Relaxed crystal structures

CaYMn2O6 (Pmc21), relaxed in r2SCAN+U:
{"group": "Pmc2_1", "cell": {"a": 7.507, "b": 5.287, "c": 5.452}, "sites": [["Ca", "2a", 0, 0.2393, 0], ["Y", "2b", 0.5, 0.2626, 0.1098], ["Mn", "4c", 0.2469, 0.2468, 0.5511], ["O", "2a", 0, 0.3301, 0.5741], ["O", "2b", 0.5, 0.1592, 0.5253], ["O", "4c", 0.2154, 0.0517, 0.2498], ["O", "4c", 0.3034, 0.4578, 0.8425]]}

LaYMn2O6 (Pmc21), relaxed in r2SCAN+U:
{"group": "Pmc2_1", "cell": {"a": 7.572, "b": 5.397, "c": 5.832}, "sites": [["La", "2a", 0, 0.2376, 0], ["Y", "2b", 0.5, 0.2658, 0.1432], ["Mn", "4c", 0.2571, 0.2464, 0.5646], ["O", "2a", 0, 0.3275, 0.5794], ["O", "2b", 0.5, 0.1368, 0.5246], ["O", "4c", 0.2137, 0.0425, 0.2438], ["O", "4c", 0.3082, 0.4625, 0.885]]}

PbMnO3 (Fd-3m), relaxed in r2SCAN+U:
{"group": "Fd-3m", "origin": 2, "cell": {"a": 9.97}, "sites": [["Pb", "16d", 0.5, 0.5, 0.5], ["Mn", "16c", 0, 0, 0], ["O", "48f", 0.3203, 0.125, 0.125]]}

YBiMn2O6 (R3), relaxed in r2SCAN+U:
{"group": "R3", "cell": {"a": 5.512, "c": 13.619}, "sites": [["Y", "3a", 0, 0, 0], ["Bi", "3a", 0, 0, 0.4992], ["Mn", "3a", 0, 0, 0.226], ["Mn", "3a", 0, 0, 0.7226], ["O", "9b", 0.4157, 0.0304, 0.9642], ["O", "9b", 0.9979, 0.5726, 0.4624]]}
